Relaxed surfaces of Gd2CCl (R-3m)

Miller indices refer to the conventional cell with roughly a = 3.7 Å, c = 20.6 Å. A slab's termination, or an adsorbate's site, needn't be the most stable one. Unless it was free, the lattice is the bulk crystal's, which may come from another functional.

A (0001) slab (2 C, 2 Cl and 4 Gd atoms, net moment 29.9 μB), relaxed in r2SCAN with the first 3 atoms held:
8
Lattice="3.6984 0 0 -1.8492 3.2029 0 0 0 26.9819" pbc="T T F"
C 1.849 1.068 11.134
Gd 0 0 12.425
Cl 0 2.135 14.557
Cl 0 0 7.939
Gd 0 2.135 9.716
Gd 1.849 1.068 16.734
C 0 0 17.945
Gd 0 2.135 19.371

A (10-14) slab (4 C, 4 Cl and 8 Gd atoms, net moment 58.9 μB), relaxed in r2SCAN:
16
Lattice="3.6984 0 0 0 8.0696 0 0 0 24.0179" pbc="T T F"
Gd 0 4.759 7.74
Cl 1.849 2.23 7.831
C 1.849 6.223 8.15
Gd 0 7.963 8.231
Cl 0 3.987 10.549
Gd 1.849 6.373 10.555
C 0 8.035 10.657
Gd 1.849 1.641 10.84
Gd 0 0.054 13.178
C 1.849 1.73 13.361
Gd 0 3.392 13.463
Cl 1.849 5.778 13.469
Gd 1.849 1.801 15.787
C 0 3.542 15.868
Cl 0 7.534 16.187
Gd 1.849 5.005 16.278

A (01-12) slab (4 C, 4 Cl and 8 Gd atoms, net moment 59.3 μB), relaxed in r2SCAN:
16
Lattice="3.6984 0 0 0 7.1722 0 0 0 27.4003" pbc="T T F"
Gd 0 5.248 7.822
Cl 0 2.743 9.089
C 1.849 5.984 9.142
Gd 0 7.109 10.461
Gd 1.849 4.26 10.815
Cl 1.849 1.633 12.156
C 0 5.288 12.158
Gd 1.849 6.183 13.563
Gd 0 3.394 13.838
Cl 0 0.771 15.244
C 1.849 4.289 15.242
Gd 0 5.317 16.585
Gd 1.849 2.468 16.94
C 0 3.593 18.258
Cl 1.849 6.833 18.311
Gd 1.849 4.329 19.578

A (1 0 -1 10) slab (6 C, 6 Cl and 12 Gd atoms, net moment 89.3 μB), relaxed in r2SCAN:
24
Lattice="3.6984 0 0 0 12.6833 0 0 0 25.0866" pbc="T T F"
Gd 0 8.091 7.821
Cl 0 0.03 8.389
C 1.849 6.41 8.528
Gd 0 4.961 8.819
Gd 1.849 10.778 9.349
Cl 1.849 2.883 9.947
C 0 9.142 10.023
Gd 1.849 7.625 10.596
Gd 0 0.785 11.115
Cl 0 5.501 11.625
C 1.849 11.882 11.663
Gd 0 10.317 12.199
Gd 1.849 3.468 12.887
C 0 1.903 13.424
Cl 1.849 8.284 13.461
Gd 1.849 0.317 13.971
Gd 0 6.16 14.49
C 1.849 4.643 15.063
Cl 0 10.902 15.139
Gd 0 3.007 15.738
Gd 1.849 8.824 16.268
C 0 7.375 16.559
Cl 1.849 1.072 16.697
Gd 1.849 5.695 17.266

A (10-17) slab (5 C, 5 Cl and 10 Gd atoms, net moment 74.1 μB), relaxed in r2SCAN with the first 8 atoms held:
20
Lattice="3.6984 0 0 -1.8492 10.1358 0 0 0 25.3874" pbc="T T F"
Cl 0 6.938 11.186
Gd 1.849 4.711 12.037
C 0 3.051 12.268
Gd 1.849 1.391 12.499
Cl 1.849 9.3 13.35
Gd 0 7.072 14.201
C 1.849 5.413 14.432
Gd 0 3.753 14.663
Gd 0 10.126 7.788
Gd 0 6.878 8.192
C 1.849 8.376 8.201
Cl 1.849 4.609 9.037
Gd 0 2.331 9.796
C 1.849 0.655 10.146
Gd 1.849 9.167 10.444
Cl 1.849 1.513 15.509
Gd 1.849 9.364 16.283
C 0 7.899 16.443
Gd 1.849 6.11 16.794
Cl 0 4.156 17.599

A (2 0 -2 11) slab (9 C, 9 Cl and 18 Gd atoms, net moment 133.6 μB), relaxed in r2SCAN with the first 14 atoms held:
36
Lattice="3.6984 0 0 -1.8492 18.0401 0 0 0 25.7831" pbc="T T F"
Cl 0 7.796 10.779
Gd 1.849 2.132 11.417
C 0 3.807 11.387
Gd 1.849 5.483 11.357
Cl 1.849 17.859 11.995
Gd 0 12.195 12.633
C 1.849 13.87 12.603
Gd 0 15.545 12.573
Cl 1.849 9.881 13.211
Gd 0 4.217 13.849
C 1.849 5.892 13.818
Gd 0 7.568 13.788
Cl 1.849 1.904 14.426
Gd 1.849 17.63 15.004
Gd 0 8.102 7.797
Gd 0 11.368 7.785
C 1.849 9.586 7.991
Cl 1.849 5.675 8.268
Gd 0 0.157 8.938
Gd 0 3.407 8.948
C 1.849 1.674 9.072
Cl 0 15.824 9.59
Gd 1.849 13.461 10.062
C 0 11.755 10.207
Gd 1.849 10.105 10.314
Gd 1.849 14.256 15.149
C 0 15.944 15.091
Cl 0 11.912 15.632
C 0 8.039 16.135
Gd 1.849 6.3 16.257
Gd 1.849 9.55 16.26
Cl 0 4.045 16.945
C 0 0.127 17.314
Gd 1.849 1.614 17.449
Gd 0 16.371 17.502
Cl 1.849 14.329 18.052

A (0001) slab (4 C, 4 Cl and 8 Gd atoms, net moment 59.8 μB), relaxed in r2SCAN:
16
Lattice="3.6984 0 0 0 6.4058 0 0 0 29.114" pbc="T T F"
Cl 0 0.083 7.915
Gd 1.849 5.281 9.729
Gd 0 2.128 9.768
C 1.849 1.046 11.143
C 0 4.294 11.207
Gd 1.849 3.199 12.404
Gd 0 6.399 12.4
Cl 1.849 5.334 14.547
Cl 0 2.139 14.567
Gd 1.849 1.074 16.714
Gd 0 4.275 16.71
C 1.849 3.179 17.907
C 0 0.021 17.971
Gd 1.849 5.345 19.346
Gd 0 2.192 19.385
Cl 1.849 0.985 21.199
